Relaxed structures: P63/mmc Os(10-10) on Fm-3m HfN(100)

5 cells of Os(10-10) on 6 of HfN(100), with [2-423] along [01-3]; the film is strained by +4.6% and −0.8% in the plane and −1.1% along its normal. The learned potential PET-MAD placed the film on the substrate, for up to three pairs of terminations. DFT then relaxed up to 6 Å on each side of the interface, with the rest of the substrate held and the rest of the film rigid, and the same atoms of each slab alone.

The interface (Hf36N36Os50), relaxed in r2SCAN+rVV10:
122
Lattice="3.192 6.3839 0 -6.3839 6.3839 0 0 0 38.4" pbc="T T F"
N -3.185 3.192 7.286
N 0.007 3.192 7.286
N -6.377 6.384 7.286
N -3.185 6.384 7.286
N 0.007 6.384 7.286
N -3.185 9.576 7.286
Hf -1.591 1.596 7.487
Hf -4.783 4.788 7.487
Hf -1.591 4.788 7.487
Hf 1.601 4.788 7.487
Hf -4.783 7.98 7.487
Hf -1.591 7.98 7.487
N -1.592 1.595 9.626
Hf -3.19 3.191 9.647
Hf 0.002 3.191 9.647
N -4.784 4.787 9.626
N -1.592 4.787 9.626
N 1.6 4.787 9.626
Hf -6.382 6.383 9.647
Hf -3.19 6.383 9.647
Hf 0.002 6.383 9.647
N -4.784 7.979 9.626
N -1.592 7.979 9.626
Hf -3.19 9.575 9.647
N 0 0 11.899
Hf -1.596 1.596 11.899
N -3.192 3.192 11.899
N 0 3.192 11.899
Hf -4.788 4.788 11.899
Hf -1.596 4.788 11.899
Hf 1.596 4.788 11.899
N -3.192 6.384 11.899
N 0 6.384 11.899
Hf -4.788 7.98 11.899
Hf -1.596 7.98 11.899
N -3.192 9.576 11.899
Hf -0.001 6.384 14.147
N -4.786 7.984 14.143
N -1.599 7.981 14.149
N 1.589 7.978 14.143
Hf -3.196 9.579 14.148
Hf 0.001 3.196 14.163
N -1.598 4.795 14.154
N 1.593 4.79 14.194
Hf -3.195 6.388 14.153
Hf 3.186 6.383 14.164
Hf -0.003 9.575 14.153
N -1.599 11.168 14.156
N -0.003 6.386 16.43
Hf -4.785 7.992 16.444
Hf 1.583 7.974 16.444
N -3.198 9.579 16.433
N -3.189 3.196 16.471
N -0.009 3.206 16.497
Hf -1.587 4.806 16.473
Hf 1.591 4.791 16.491
N -3.206 6.386 16.469
Hf -1.599 7.984 16.475
Hf -1.617 11.159 16.476
N -3.194 12.76 16.5
N 1.593 7.939 18.545
N -4.802 8.027 18.548
N -1.596 4.881 18.57
N -1.601 7.983 18.557
N -1.607 11.09 18.581
N 1.588 4.793 18.748
Hf -3.109 3.21 18.937
Hf 0.056 3.193 18.879
Hf -3.281 6.37 18.92
Hf 3.118 6.395 18.887
Hf -0.084 6.467 19.256
Hf -3.12 9.497 19.255
Os 1.581 4.765 21.037
Os -1.012 3.511 21.279
Os -5.391 5.995 21.274
Os -2.884 7.313 21.316
Os -0.33 8.599 21.317
Os -3.196 4.763 21.944
Os 1.915 7.318 21.924
Os -5.132 8.59 21.925
Os -0.666 6.032 21.978
Os -2.556 9.874 21.979
Os -2.271 2.834 23.543
Os 0.337 4.141 23.499
Os -4.142 6.689 23.54
Os -3.552 11.769 23.498
Os -1.608 7.954 23.598
Os -0.013 1.571 24.22
Os 0.634 6.67 24.241
Os -3.853 9.236 24.242
Os -1.922 5.381 24.269
Os -1.296 10.527 24.268
Os 1.583 4.762 25.845
Os -0.964 3.482 25.852
Os -5.446 6.043 25.851
Os -2.896 7.31 25.852
Os -0.322 8.598 25.853
Os -3.205 4.762 26.609
Os -0.651 6.039 26.609
Os 1.902 7.316 26.609
Os -5.12 8.593 26.609
Os -2.567 9.869 26.609
Os -2.247 2.847 28.207
Os 0.306 4.124 28.207
Os -4.162 6.678 28.207
Os -1.609 7.954 28.207
Os -3.524 11.785 28.207
Os -0.012 1.569 28.977
Os -1.927 5.399 28.977
Os 0.627 6.676 28.977
Os -3.842 9.229 28.977
Os -1.289 10.506 28.977
Os -0.967 3.487 30.534
Os 1.586 4.763 30.534
Os -5.436 6.04 30.534
Os -2.883 7.317 30.534
Os -0.329 8.594 30.534
Os -3.203 4.764 31.16
Os -0.65 6.041 31.16
Os 1.904 7.318 31.16
Os -5.118 8.595 31.16
Os -2.565 9.871 31.16

The strained slab of P63/mmc Os(10-10) alone (Os50), relaxed in r2SCAN+rVV10:
50
Lattice="3.192 6.3839 0 -6.3839 6.3839 0 0 0 23.04" pbc="T T F"
Os -0.986 3.492 6.586
Os 1.568 4.769 6.586
Os -5.454 6.046 6.586
Os -2.901 7.323 6.586
Os -0.347 8.6 6.586
Os -3.219 4.769 7.226
Os -0.665 6.046 7.226
Os 1.888 7.323 7.226
Os -5.134 8.6 7.226
Os -2.58 9.876 7.226
Os -2.261 2.854 8.788
Os 0.292 4.13 8.788
Os -4.177 6.684 8.788
Os -1.623 7.961 8.788
Os -3.538 11.791 8.788
Os -0.027 1.577 9.538
Os -1.943 5.407 9.538
Os 0.611 6.684 9.538
Os -3.858 9.238 9.538
Os -1.304 10.515 9.538
Os -0.985 3.492 11.142
Os 1.568 4.769 11.142
Os -5.454 6.046 11.142
Os -2.9 7.322 11.142
Os -0.347 8.599 11.142
Os -3.22 4.769 11.893
Os -0.666 6.046 11.893
Os 1.887 7.322 11.893
Os -5.135 8.599 11.893
Os -2.581 9.876 11.893
Os -2.262 2.854 13.492
Os 0.292 4.131 13.492
Os -4.177 6.684 13.492
Os -1.624 7.961 13.492
Os -3.539 11.791 13.492
Os -0.026 1.575 14.262
Os -1.942 5.406 14.262
Os 0.612 6.683 14.262
Os -3.857 9.236 14.262
Os -1.303 10.513 14.262
Os -0.982 3.493 15.818
Os 1.571 4.77 15.818
Os -5.451 6.047 15.818
Os -2.897 7.324 15.818
Os -0.344 8.6 15.818
Os -3.218 4.771 16.445
Os -0.664 6.048 16.445
Os 1.889 7.324 16.445
Os -5.133 8.601 16.445
Os -2.58 9.878 16.445
